Relaxed structures: Cu9Al4 with In on 8 of 16 Al sites

The cell and atoms relaxed within their starting symmetry. The learned potential PET-MAD chose the sites of any additives.

The crystal (Al8Cu36In8), relaxed in r2SCAN:
{"group": "Cm", "cell": {"a": 12.558, "b": 12.523, "c": 8.862, "beta": 90.38}, "sites": [["Al", "2a", 0.1287, 0, 0.1158], ["Al", "2a", 0.1955, 0, 0.5462], ["Al", "2a", 0.308, 0.5, 0.5407], ["Al", "2a", 0.4051, 0.5, 0.0911], ["Al", "4b", 0.0046, 0.1259, 0.8664], ["Al", "4b", 0.3247, 0.1306, 0.8027], ["Cu", "2a", 0.0027, 0, 0.642], ["Cu", "2a", 0.0031, 0.5, 0.1436], ["Cu", "2a", 0.0051, 0, 0.3433], ["Cu", "2a", 0.0994, 0.5, 0.6069], ["Cu", "2a", 0.1644, 0.5, 0.3442], ["Cu", "2a", 0.1665, 0, 0.8302], ["Cu", "2a", 0.2112, 0.5, 0.0613], ["Cu", "2a", 0.3196, 0, 0.0267], ["Cu", "2a", 0.3246, 0, 0.3344], ["Cu", "2a", 0.342, 0.5, 0.8248], ["Cu", "2a", 0.3965, 0, 0.6059], ["Cu", "2a", 0.4872, 0, 0.8572], ["Cu", "4b", 0.0058, 0.1617, 0.1542], ["Cu", "4b", 0.1462, 0.1739, 0.6783], ["Cu", "4b", 0.1683, 0.1283, 0.328], ["Cu", "4b", 0.1818, 0.1722, 0.9893], ["Cu", "4b", 0.1866, 0.3271, 0.5017], ["Cu", "4b", 0.3155, 0.1712, 0.5124], ["Cu", "4b", 0.3275, 0.3906, 0.2961], ["Cu", "4b", 0.3318, 0.3242, 0.9914], ["Cu", "4b", 0.3521, 0.3219, 0.6919], ["Cu", "4b", 0.4841, 0.1845, 0.9644], ["Cu", "4b", 0.4941, 0.1733, 0.6784], ["Cu", "4b", 0.4973, 0.1001, 0.4066], ["In", "4b", 0.1362, 0.3235, 0.1921], ["In", "4b", 0.1672, 0.3673, 0.8232], ["In", "4b", 0.3565, 0.1799, 0.2019], ["In", "4b", 0.49, 0.3111, 0.4638]]}
